Relaxed structures: Cd3Fe on amorphous Al2O3

The learned potential PET-MAD made the oxide and the electrode by melting and quenching. DFT then relaxed the atoms toward forces of 0.1 eV/Å.

A periodic stack of oxide and electrode (Al58Cd47Fe16O87), relaxed in r2SCAN:
208
Lattice="10.5 0 0 0 10.5 0 0 0 27.6173" pbc="T T T"
O 7.64 8.74 0.133
Al 10.02 3.65 0.453
O 2.001 6.269 0.546
O 7.032 6.017 0.705
Al 0.353 6.676 0.732
O 1.311 3.531 1.074
O 4.407 2.05 1.199
O 9.195 2.219 1.236
O 4.224 4.936 1.191
O 6.648 3.542 1.381
O 9.957 5.248 1.38
O 2.547 9.889 1.376
Al 5.012 0.244 1.514
O 6.795 0.541 1.479
Al 10.056 0.673 1.594
Al 7.521 2.086 1.791
Al 7.362 9.332 1.815
Al 4.982 3.518 1.994
Al 2.918 5.869 1.954
O 0.359 7.996 1.974
O 5.578 8.974 2.006
O 0.967 1.361 2.304
O 9.066 9.929 2.417
Al 7.059 6.226 2.469
Al 1.905 8.666 2.463
O 3.174 7.493 2.707
O 7.871 7.789 2.708
Al 1.444 3.204 2.821
Al 2.5 0.678 2.924
Al 9.649 5.035 3.115
O 4.274 0.398 3.176
Al 4.805 7.981 3.247
Al 9.517 8.213 3.231
O 7.927 4.924 3.309
O 2.227 4.955 3.326
O 5.557 6.386 3.379
O 7.551 2.192 3.509
O 10.434 3.587 3.724
O 5.387 3.742 3.698
O 2.613 2.282 3.767
O 1.669 9.808 3.83
O 9.952 6.525 3.86
Al 7.174 3.743 4.426
Al 4.956 0.164 4.814
Al 4.92 5.093 4.796
O 4.794 8.888 4.768
Al 8.01 1.277 4.947
O 9.782 0.917 4.969
O 9.953 8.646 4.95
Al 2.391 5.465 5.152
Al 0.45 10.061 5.173
O 6.575 0.457 5.309
Al 10.166 2.677 5.269
O 3.864 6.487 5.324
Al 2.825 2.511 5.509
O 8.432 2.964 5.611
O 3.512 4.118 5.598
Al 10.11 6.916 5.589
O 6.446 4.88 5.668
O 3.696 0.949 5.884
O 1.109 6.184 5.976
O 1.176 2.767 6.097
Al 4.563 7.868 6.199
O 8.783 6.418 6.547
O 1.262 10.209 6.673
Al 7.136 6.044 6.817
O 6.059 7.397 6.923
Al 2.913 10.418 7.208
O 3.639 8.816 7.327
Cd 0.774 3.356 8.546
Cd 0.388 0.304 8.822
Cd 8.705 4.925 8.79
Cd 6.411 8.439 9.051
Cd 3.222 7.597 9.223
Cd 3.132 1.683 9.294
Cd 8.657 2.089 9.252
Cd 6.034 0.61 9.583
Cd 5.992 5.612 9.627
Cd 2.897 4.667 9.994
Cd 0.486 8.295 10.277
Cd 8.742 9.935 10.731
Cd 0.069 5.488 10.848
Cd 5.228 3.068 10.86
Fe 2.357 6.87 11.539
Cd 8.04 7.279 11.478
Cd 4.956 8.05 11.739
Cd 7.578 4.553 12.012
Cd 7.49 1.61 12.107
Cd 2.304 2.224 12.057
Cd 2.433 9.542 12.055
Cd 4.762 0.705 12.396
Cd 9.919 3.048 12.451
Cd 4.498 5.275 12.498
Cd 0.16 0.327 13.106
Cd 0.191 7.463 13.15
Cd 1.661 4.838 13.208
Cd 6.903 9.379 13.546
Fe 2.965 7.244 13.616
Fe 4.112 9.285 14.2
Fe 2.709 0.824 14.332
Fe 5.165 7.29 14.365
Fe 3.35 3.166 14.492
Cd 7.844 6.653 14.499
Fe 1.033 2.539 14.576
Cd 6.163 4.203 14.576
Fe 1.802 9.056 14.662
Cd 8.589 1.649 14.9
Cd 9.777 4.659 14.99
Fe 3.619 5.505 15.112
Cd 5.259 1.312 15.206
Cd 9.438 9.081 15.155
Fe 1.551 6.54 15.428
Fe 0.902 0.435 15.771
Fe 3.426 7.808 15.819
Fe 1.844 4.322 15.947
Fe 3.063 10.117 16.225
Fe 2.504 2 16.264
Cd 5.731 9.214 16.411
Cd 5.683 6.372 16.791
Cd 4.534 3.731 16.958
Cd 10.32 2.617 17.07
Cd 0.993 8.482 17.193
Cd 7.192 2.282 17.5
Cd 10.389 5.709 17.655
Cd 8.118 7.916 17.668
Fe 1.768 0.566 17.914
Cd 2.838 6.091 17.892
Cd 9.594 10.485 18.011
Cd 4.429 1.118 18.215
Cd 7.638 5.092 18.482
Cd 2.16 3.163 18.641
Cd 3.459 8.873 18.576
O 2.536 4.091 20.587
Al 2.818 5.849 20.6
O 3.903 8.823 20.727
O 7.202 5.316 20.883
O 6.911 10.418 21.102
Al 8.796 4.645 21.204
O 9.546 8.615 21.248
O 8.262 2.873 21.404
O 1.731 7.146 21.45
O 6.421 7.971 21.369
Al 5.383 9.474 21.379
O 10.476 3.93 21.546
Al 7.928 8.968 21.623
O 4.215 5.997 21.748
Al 5.99 6.264 21.692
O 0.754 1.629 21.846
Al 7.233 1.505 21.914
Al 1.718 3.304 21.901
Al 0.049 7.489 22.073
Al 2.999 8.31 22.155
Al 9.713 2.321 22.329
O 9.562 6.005 22.284
O 5.84 2.031 22.714
O 8.693 0.891 22.868
O 2.833 2.177 22.917
O 1.982 9.59 22.851
O 4.716 9.942 22.893
Al 1.709 0.81 23.036
O 1.87 4.77 23.146
Al 0.096 4.904 23.301
O 7.779 8.883 23.406
O 6.341 6.198 23.507
Al 4.426 2.446 23.57
Al 3.382 5.595 23.665
O 3.318 7.467 23.698
O 10.102 3.233 23.833
O 4.614 4.19 23.867
O 0.297 7.766 23.929
Al 6.753 7.755 24.27
Al 8.495 10.353 24.317
Al 6.191 4.7 24.506
Al 1.367 9.097 24.473
Al 5.264 10.342 24.476
O 0.88 0.372 24.61
O 7.56 3.567 24.628
O 6.882 0.38 24.875
O 9.918 5.465 24.917
O 4.45 1.368 25.041
O 5.389 8.613 25.03
Al 9.567 7.198 25.243
Al 9.338 3.788 25.332
O 9.351 9.206 25.378
O 9.014 1.426 25.549
Al 7.332 1.971 25.456
O 3.354 5.913 25.48
Al 3.868 7.665 25.512
O 7.694 7.119 25.629
O 2.537 8.953 25.901
Al 0.196 1.128 26.122
O 5.865 4.971 26.235
O 0.331 3.023 26.465
O 3.567 3.453 26.702
O 6.346 2.464 26.777
O 1.94 1.162 26.896
Al 4.65 1.929 26.857
Al 4.183 5.296 26.926
O 8.652 4.074 26.979
O 4.831 7.166 27.043
O 10.089 7.47 26.989
Al 6.635 7.303 27.146
Al 9.252 9.062 27.102
Al 2.002 2.907 27.201
Al 2.807 10.159 27.248
O 4.505 0.119 27.348
Al 6.977 4.316 27.452
O 10.196 10.49 27.561

A periodic stack of oxide and electrode (Al58Cd47Fe16O87), relaxed in r2SCAN:
208
Lattice="10.5 0 0 0 10.5 0 0 0 28.1801" pbc="T T T"
Al 2.835 6.113 0.167
O 6.193 3.57 0.266
Al 0.363 0.703 0.446
O 8.964 4.799 0.354
O 3.476 4.361 0.536
O 6.24 6.054 0.457
O 4.012 1.545 0.627
Al 5.775 1.893 0.553
Al 3.563 10.304 0.746
O 1.739 10.051 0.798
O 1.089 6.154 0.874
Al 2.822 2.81 0.961
Al 1.105 8.09 0.999
Al 7.299 4.768 1.07
Al 5.672 7.709 1.106
O 9.805 8.383 1.254
Al 10.127 5.474 1.524
O 4.003 6.897 1.462
O 4.951 9.561 1.569
O 10.184 1.368 1.915
O 6.232 1.518 2.19
O 8.919 6.389 2.438
O 8.085 9.933 2.527
O 2.307 2.578 2.65
O 6.642 7.834 2.57
O 1.87 7.962 2.63
Al 6.3 10.255 2.642
O 0.22 4.302 2.679
O 7.393 4.281 2.743
Al 8.509 8.173 2.768
Al 0.535 2.589 2.901
Al 3.264 6.79 3.1
Al 9.226 0.612 3.361
Al 6.638 2.837 3.511
O 2.66 5.211 3.663
Al 8.064 5.671 3.865
O 7.911 1.658 4.029
O 4.886 3.148 4.008
Al 1.031 8.531 4.049
Al 3.067 3.414 4.142
O 10.149 9.619 4.152
O 10.432 1.716 4.275
Al 0.802 5.151 4.286
O 5.881 9.734 4.252
O 4.209 7.56 4.443
Al 6.125 7.816 4.382
O 8.219 7.619 4.497
O 6.376 5.987 4.567
O 9.482 5.069 4.777
O 0.9 6.922 4.828
O 2.209 9.455 4.949
O 1.407 3.635 5.098
O 6.998 3.477 5.385
O 3.372 1.974 5.522
Al 7.912 1.909 5.839
Al 0.377 2.353 5.845
Al 5.058 2.669 5.808
Al 3.375 8.357 5.815
Al 2.695 0.409 5.907
Al 6.344 5.023 6.039
Al 10.093 10.028 6.024
Al 5.862 10.072 5.998
O 8.62 0.338 6.222
O 6.504 8.387 6.221
O 6.145 1.302 6.262
Al 8.153 7.658 6.331
O 0.984 0.729 6.445
O 4.114 9.88 6.434
O 9.356 2.975 6.54
Al 9.286 4.778 6.525
O 9.887 8.332 6.638
O 4.924 4.217 6.667
Al 0.739 7.071 6.668
O 7.829 5.848 6.755
O 2.353 7.636 7.013
O 0.119 5.588 7.231
Cd 4.316 4.827 8.866
Cd 6.267 7.238 9.116
Cd 3.407 7.583 9.19
Cd 8.308 9.272 9.428
Cd 1.938 3.159 9.596
Cd 10.157 1.049 9.675
Cd 5.288 9.966 9.838
Cd 9.844 4.148 10.007
Cd 4.487 2.327 10.515
Cd 7.15 4.772 10.482
Cd 1.517 6.214 10.897
Cd 7.486 1.901 11.034
Cd 0.025 9.052 11.415
Cd 2.149 0.554 11.468
Cd 9.36 6.467 12.035
Cd 3.35 8.412 11.986
Cd 6.038 6.742 12.082
Cd 5.119 0.505 12.598
Cd 7.999 9.999 12.746
Cd 10.311 1.301 13.009
Cd 5.698 3.859 12.974
Cd 0.564 4.176 13.067
Cd 3.264 5.562 13.143
Cd 2.989 2.602 13.369
Fe 5.301 8.541 13.77
Cd 1.029 7.752 13.897
Cd 7.556 2.008 14.079
Cd 7.844 7.736 14.275
Cd 8.422 4.934 14.402
Fe 5.625 6.126 14.74
Cd 3.163 10.148 14.711
Fe 3.673 7.458 14.969
Fe 6.135 10.227 14.969
Fe 5.013 1.799 15.051
Fe 4.208 4.292 15.357
Cd 10.075 2.818 15.541
Cd 0.104 10.269 15.452
Fe 6.328 3.972 15.728
Cd 1.854 5.595 15.886
Fe 5.691 8.133 15.906
Cd 2.403 2.397 16.206
Cd 9.78 6.807 16.382
Fe 1.731 8.349 16.355
Fe 7.022 6.255 16.516
Fe 4.877 0.214 16.706
Fe 4.554 6.249 16.816
Cd 7.387 1.538 16.948
Fe 3.803 8.683 16.944
Cd 7.902 9.159 16.866
Fe 4.934 2.679 17.04
Fe 3.614 4.408 17.703
Fe 5.882 4.635 17.744
Cd 2.171 0.047 17.892
Cd 8.598 4.388 17.855
Cd 10.357 9.006 18.222
Cd 10.205 1.704 18.285
Cd 1.002 4.372 18.51
Cd 2.583 6.919 18.557
Cd 5.963 7.72 18.602
Cd 3.201 2.291 19.275
Cd 4.696 10.217 19.416
Cd 6.138 2.553 19.534
Cd 7.578 10.364 19.567
O 3.365 8.41 20.927
O 0.048 2.438 21.128
O 6.504 6.716 21.266
O 1.662 5.025 21.517
Al 4.83 7.621 21.513
O 0.562 9.739 21.487
O 8.731 10.327 21.514
Al 10.167 0.832 21.599
O 6.071 3.316 21.754
Al 5.971 5.049 21.94
O 9.513 7.124 21.902
Al 2.089 9.034 21.919
O 4.365 5.822 21.963
Al 0.517 6.215 22.142
Al 0.798 3.554 22.168
Al 7.798 6.887 22.445
Al 9.498 8.964 22.362
Al 3.182 4.698 22.656
O 1.625 7.461 22.724
O 5.13 8.855 22.849
O 2.286 3.12 22.978
O 6.873 0.748 23.099
Al 5.829 2.272 23.231
O 7.866 8.435 23.224
O 10.446 4.841 23.263
O 7.125 5.489 23.341
O 2.4 10.08 23.352
O 10.058 1.216 23.451
Al 6.618 9.581 23.637
O 4.557 3.718 23.791
O 4.426 1.149 23.907
Al 8.318 1.338 23.994
O 10.278 9.181 23.96
Al 4.089 9.793 24.038
O 2.942 5.572 24.243
Al 0.887 0.124 24.333
Al 3.198 2.349 24.294
O 7.327 2.849 24.274
Al 2.23 7.136 24.341
Al 7.199 4.512 24.834
Al 10.398 5.251 24.965
O 3.261 8.365 25.038
O 1.698 1.543 25.116
O 0.655 6.839 25.155
O 5.659 9.614 25.159
O 8.248 0.263 25.354
Al 4.102 4.759 25.355
Al 10.311 8.414 25.533
O 8.738 4.992 25.6
O 3.22 3.29 25.904
O 5.831 4.704 25.956
O 1.083 9.629 25.997
O 0.504 4.146 26.248
Al 1.615 2.759 26.389
Al 2.618 8.946 26.571
O 9.175 7.939 26.678
Al 8.236 0.96 26.912
O 3.855 5.854 26.857
Al 5.807 9.777 26.89
Al 9.351 4.067 26.995
O 8.946 2.465 27.076
O 4.021 9.789 27.272
O 6.509 0.84 27.495
Al 5.167 4.913 27.71
O 2.203 7.785 27.781
O 9.362 10.484 27.898
O 6.795 8.698 28.003
Al 8.688 8.809 28.048
O 1.424 2.17 28.075

A periodic stack of oxide and electrode (Al58Cd47Fe16O87), relaxed in r2SCAN:
208
Lattice="10.5 0 0 0 10.5 0 0 0 27.945" pbc="T T T"
O 4.022 5.429 0.145
O 4.665 2.491 0.175
O 10.258 7.467 0.266
O 5.977 10.482 0.344
O 6.83 4.23 0.403
Al 5.884 8.763 0.475
O 0.44 1.787 0.743
Al 5.147 4.161 0.658
Al 0.635 3.552 0.945
O 7.568 8.251 0.92
Al 2.489 5.416 1.054
Al 5.74 1.405 1.23
O 4.403 8.433 1.321
O 0.49 9.702 1.315
Al 7.961 3.714 1.591
O 2.245 3.78 1.786
O 9.7 4.087 1.808
O 7.39 1.984 1.885
O 1.775 6.736 1.955
Al 0.363 7.953 1.997
Al 0.774 0.727 2.164
O 4.842 4.151 2.45
O 4.711 1.532 2.688
O 9.304 7.133 2.728
O 6.139 6.96 2.754
Al 7.689 7.918 2.768
O 2.291 1.154 2.903
Al 3.36 2.91 2.896
Al 4.57 7.815 2.906
O 7.685 4.726 3.008
Al 8.109 0.883 3.067
O 7.501 9.722 3.15
O 9.882 0.948 3.207
Al 6.026 5.246 3.262
Al 9.397 5.4 3.386
Al 3.743 0.363 3.585
O 3.762 6.448 3.69
O 1.059 8.265 3.75
Al 1.958 6.638 3.78
O 0.629 5.457 3.953
O 4.278 9.22 3.994
O 2.814 3.355 4.591
O 7.971 1.195 4.844
O 7.473 7.794 4.783
Al 9.908 0.849 5.026
O 5.939 5.279 5.003
Al 7.592 9.543 4.982
O 3.773 0.964 5.224
O 9.102 5.314 5.208
O 9.312 9.672 5.225
Al 0.345 8.845 5.277
O 10.324 2.502 5.447
O 1.014 0.018 5.572
Al 3.976 5.993 5.562
O 2.243 6.334 5.591
Al 1.406 3.237 5.811
Al 0.42 5.956 5.757
Al 4.692 9.224 5.828
Al 6.645 6.733 5.876
O 6.228 10.116 5.943
Al 3.919 2.759 5.965
O 4.985 7.461 6.017
O 5.615 2.519 6.207
Al 9.32 3.858 6.155
Al 2.499 0.473 6.37
Al 7.036 1.483 6.415
O 0.1 7.551 6.375
Al 6.2 4.227 6.606
O 4.238 4.51 6.575
O 7.813 3.24 6.71
O 0.485 4.46 6.717
O 2.398 2.199 6.882
O 3.34 9.552 6.906
O 6.843 5.764 7.312
Cd 2.552 8.066 8.446
Cd 8.206 10.061 8.351
Cd 10.139 8.037 8.627
Cd 3.55 5.55 9.089
Cd 7.575 7 9.161
Cd 6.774 1.586 9.508
Cd 1.91 3.176 9.984
Cd 1.285 9.948 10.198
Cd 4.867 3.444 10.3
Cd 10.156 5.664 10.33
Cd 9.661 1.474 10.437
Cd 6.568 9.302 10.771
Cd 4.061 0.718 11.114
Cd 7.963 3.776 11.238
Cd 3.295 7.912 11.267
Cd 5.828 6.279 11.487
Fe 0.103 3.562 11.871
Cd 2.227 5.309 12.124
Fe 1.357 1.376 12.169
Cd 8.54 7.447 12.349
Fe 2.807 2.804 12.577
Cd 10.042 9.86 12.627
Fe 2.346 9.949 12.784
Cd 5.313 3.749 13.099
Fe 10.249 5.239 13.241
Cd 5.093 8.878 13.204
Cd 1.06 7.606 13.303
Cd 9.328 1.895 13.555
Cd 7.623 5.098 13.802
Fe 0.961 3.499 13.892
Cd 7.479 10.245 13.865
Cd 4.412 1.151 14
Cd 4.077 6.248 14.17
Fe 3.035 3.757 14.568
Fe 2.953 9.226 14.727
Cd 1.673 1.192 14.883
Fe 1.381 5.456 15.109
Cd 6.949 2.331 15.207
Cd 6.634 7.364 15.266
Cd 9.508 6.927 15.383
Cd 9.45 3.991 15.676
Fe 5.463 9.891 15.741
Fe 2.106 7.453 15.804
Cd 0.332 9.461 15.871
Fe 4.269 7.922 16.286
Cd 4.291 2.391 16.617
Fe 3.313 10.162 16.573
Cd 8.115 9.351 16.653
Cd 1.498 3.308 16.789
Cd 3.646 5.34 16.872
Fe 2.3 8.552 17.715
Cd 6.572 1.004 17.805
Cd 7.317 3.811 17.848
Cd 0.902 6.104 17.785
Fe 5.424 9.04 17.813
Cd 1.23 0.717 18.142
Cd 5.992 6.36 18.17
Fe 3.896 7.959 18.829
Cd 10.3 8.643 18.774
Cd 10.051 3.217 18.929
Cd 3.996 0.329 19.05
Cd 8.849 5.951 19.14
Cd 7.446 8.615 19.453
O 3.589 7.72 20.787
O 1.971 5.034 21.093
O 5.199 10.379 21.109
O 9.008 3.043 21.151
Al 2.26 6.691 21.361
O 0.746 7.633 21.543
O 6.05 2.805 21.69
Al 7.603 3.778 21.739
Al 4.112 9.153 21.704
O 0.968 2.257 21.769
O 7.534 5.594 21.849
Al 8.936 6.831 21.778
O 2.542 10.117 21.799
O 10.212 0.012 21.977
Al 6.191 0.988 21.991
Al 0.968 9.296 22.023
Al 9.747 1.81 22.149
O 3.34 2.662 22.178
Al 1.832 3.744 22.159
O 8.211 8.37 22.175
O 7.907 0.87 22.305
Al 2.281 1.241 22.42
Al 4.755 3.527 22.666
O 4.863 5.303 22.797
Al 8.713 9.881 22.763
O 2.503 6.708 23.197
Al 6.57 5.522 23.312
O 9.707 6.422 23.43
O 4.526 8.582 23.36
O 5.473 0.717 23.607
O 7.314 3.905 23.619
Al 4.191 6.788 23.829
Al 0.871 7.146 23.778
O 0.885 8.902 23.763
O 9.853 2.491 23.874
O 1.814 3.872 23.994
O 1.694 0.955 24.066
O 6.138 6.746 24.432
O 4.725 3.295 24.484
O 9.165 10.139 24.471
Al 8.473 3.153 24.768
Al 4.9 9.804 24.78
Al 5.667 1.858 24.942
Al 1.002 2.414 24.906
Al 0.46 10.263 24.866
Al 3.216 4.114 25.12
Al 9.372 6.089 25.186
O 3.763 5.818 25.389
O 6.642 9.47 25.403
O 7.408 1.797 25.456
O 0.559 6.565 25.49
O 9.011 4.501 25.687
Al 6.76 7.724 25.714
Al 8.05 0.094 25.768
O 3.87 8.731 25.835
O 4.581 0.844 25.861
O 0.174 1.291 26.03
O 8.434 7.371 26.121
O 2.527 2.864 26.184
O 0.902 9.397 26.369
Al 4.066 6.843 26.866
Al 2.559 9.172 26.924
Al 3.5 1.6 27.03
O 5.722 7.477 27.105
Al 0.899 6.633 27.192
O 8.976 10.071 27.211
O 2.46 7.421 27.415
Al 0.362 0.277 27.524
O 2.521 0.294 27.645
Al 8.853 8.338 27.66
O 1.14 4.993 27.86

A periodic stack of oxide and electrode (Al58Cd47Fe16O87), relaxed in r2SCAN:
208
Lattice="10.5 0 0 0 10.5 0 0 0 28.8733" pbc="T T T"
O 4.394 3.107 0.123
O 7.751 9.883 0.102
Al 3.562 1.533 0.185
Al 9.204 5.57 0.371
O 5.513 7.808 0.351
O 4.809 0.142 0.543
O 8.643 3.835 0.628
Al 2.071 5.927 0.571
Al 5.996 3.485 0.709
Al 4.062 8.915 0.706
O 1.045 9.877 0.737
Al 9.646 9.869 0.653
Al 6.518 0.27 0.966
O 9.674 1.093 1
O 6.91 2.001 0.988
O 0.366 5.49 0.955
O 8.066 6.653 0.965
O 2.674 7.472 1.181
Al 1.062 1.138 1.427
Al 6.46 6.702 1.468
O 5.618 5.065 1.622
Al 8.688 2.371 1.725
O 2.92 1.588 2.006
O 2.487 4.882 2.062
O 9.403 8.94 2.122
O 0.306 2.767 2.414
Al 0.759 4.493 2.464
O 3.923 9.201 2.514
O 6.704 9.995 2.619
Al 4.13 5.041 2.66
Al 2.893 7.813 2.882
O 6.782 7.372 3.134
Al 7.944 8.758 3.112
O 0.743 0.351 3.203
O 8.009 2.285 3.321
O 4.154 6.643 3.4
Al 0.103 9.229 3.423
Al 3.579 2.193 3.524
Al 5.148 9.94 3.564
O 4.467 3.768 3.811
O 1.417 8.062 3.795
O 5.033 1.179 3.929
O 10.487 4.976 3.89
Al 0.587 1.909 4
Al 6.787 1.736 4.417
Al 5.537 7.177 4.421
O 2.134 2.698 4.508
O 9.134 8.88 4.481
O 5.231 8.812 4.88
O 7.359 0.427 5.431
O 10.171 1.563 5.425
O 2.229 5.875 5.415
Al 5.116 4.123 5.54
Al 10.128 5.201 5.549
O 5.814 5.782 5.455
Al 1.47 7.421 5.562
O 6.465 2.99 5.652
Al 2.27 4.169 5.756
O 10.301 6.918 6.008
O 8.505 4.831 6.079
Al 9.128 8.242 6.159
Al 8.831 0.683 6.26
O 1.634 8.917 6.381
O 3.761 3.795 6.526
O 0.634 3.965 6.49
O 7.589 7.583 6.559
Al 7.171 5.928 6.672
Al 7.651 3.471 6.917
Al 0.094 2.374 7.012
O 9.574 9.75 7.012
Cd 5.911 9.558 7.057
O 8.793 2.198 7.342
Al 0.866 9.891 7.602
O 1.022 1.148 7.766
O 6.728 4.664 7.806
Cd 3.634 3.79 9.138
Cd 2.054 8.398 9.544
Cd 4.809 9.289 9.547
Cd 2.642 0.85 9.659
Cd 5.55 1.627 10.062
Cd 1.399 5.538 10.177
Cd 6.265 4.446 10.305
Cd 9.842 7.719 10.277
Cd 4.184 6.525 10.391
Cd 7.739 10.111 10.51
Cd 7.084 7.287 11.018
Cd 1.901 2.84 11.589
Cd 8.703 4.979 12.028
Cd 7.522 2.034 12.269
Cd 3.619 0.463 12.435
Cd 4.891 8.44 12.476
Cd 4.269 5.011 12.902
Cd 2.017 8.488 13.063
Cd 1.191 5.152 13.174
Cd 9.65 7.683 13.372
Cd 10.076 2.818 13.545
Cd 6.965 6.522 13.799
Cd 10.175 10.418 13.847
Cd 5.184 2.231 14.198
Fe 7.543 3.817 14.322
Cd 7.057 9.278 14.454
Cd 2.267 1.864 14.646
Fe 9.405 5.306 14.694
Fe 8.185 1.447 14.996
Cd 3.965 7.017 15.148
Fe 5.671 4.744 15.195
Cd 1.074 6.901 15.451
Fe 0.637 3.999 15.833
Fe 10.42 1.612 16.004
Fe 8.984 3.327 16.027
Fe 8.582 7.37 16.026
Cd 3.284 4.281 16.053
Cd 1.641 9.864 16.054
Fe 7.683 5.252 16.215
Fe 8.947 9.848 16.2
Fe 6.687 0.542 16.33
Fe 6.714 2.835 16.254
Fe 6.295 6.969 16.413
Cd 4.546 9.442 16.51
Fe 9.836 5.498 16.891
Fe 8.48 1.44 17.296
Fe 5.636 4.919 17.347
Cd 4.692 1.659 17.629
Cd 1.933 2.358 17.66
Cd 10.28 7.978 17.873
Cd 7.221 9.012 18.025
Cd 1.615 5.656 18.264
Cd 0.083 0.238 18.412
Cd 4.629 7.058 18.522
Cd 9.873 3.433 18.622
Cd 7.734 6.167 18.706
Cd 6.955 3.214 18.891
Cd 2.265 8.491 19.194
Cd 4.118 4.178 19.325
Cd 7.963 0.69 19.849
Cd 2.772 0.728 19.871
Cd 5.232 9.834 19.886
O 8.793 6.115 20.689
Al 9.791 4.66 21.15
O 3.452 4.151 21.605
O 0.305 3.173 21.75
Al 9.628 7.271 21.666
O 10.491 8.777 21.82
O 8.953 0.778 21.974
O 0.371 5.928 22.02
O 2.436 1.404 22.137
Al 2.079 3.117 22.167
O 8.456 3.893 22.378
O 6.164 5.927 22.356
Al 9.418 2.347 22.53
Al 4.58 5.085 22.58
O 8.282 8.081 22.662
Al 8.936 9.795 22.924
Al 7.162 4.692 23.249
Al 1.757 5.877 23.162
O 3.524 6.453 23.153
Al 1.032 8.855 23.2
O 2.709 9.362 23.181
Al 6.871 7.273 23.307
Al 3.221 0.637 23.487
O 1.854 4.16 23.634
O 5.608 3.891 23.684
O 5.63 8.348 23.913
Al 3.818 8.111 23.962
O 1.205 7.302 24.075
O 10.382 9.845 24.119
O 7.632 10.315 24.134
O 9.39 2.216 24.319
O 3.436 2.219 24.362
O 7.582 6.008 24.478
O 4.312 10.386 24.72
Al 6.038 9.976 24.846
Al 5.059 2.686 24.943
Al 2.563 3.735 25.24
Al 8.124 1.274 25.322
O 6.353 1.567 25.355
O 10.065 5.148 25.377
Al 10.066 3.369 25.537
O 2.256 5.513 25.677
Al 0.735 6.54 25.698
O 9.812 7.703 25.749
O 3.4 8.135 25.682
Al 10.188 9.482 25.825
O 1.202 2.747 26.036
Al 8.607 6.375 25.969
O 4.186 3.716 26.117
O 8.746 10.397 26.364
Al 3.872 9.789 26.505
O 8.71 2.735 26.571
O 5.663 9.343 26.61
O 1.136 10.178 26.644
Al 3.117 6.664 26.777
O 4.916 6.294 26.916
O 7.516 7.6 26.912
Al 1.745 1.346 27.048
O 3.471 0.951 27.162
O 1.425 7.233 27.343
Al 5.829 7.695 27.376
O 8.829 5.391 27.508
Al 8.23 9.112 27.49
Al 4.592 4.529 27.618
Al 8.079 3.811 27.762
O 6.379 4.148 27.969
O 3.202 8.99 28.041
Al 1.325 8.928 28.085
O 9.9 8.854 28.069
O 3.109 5.38 28.196
O 1.73 1.805 28.738
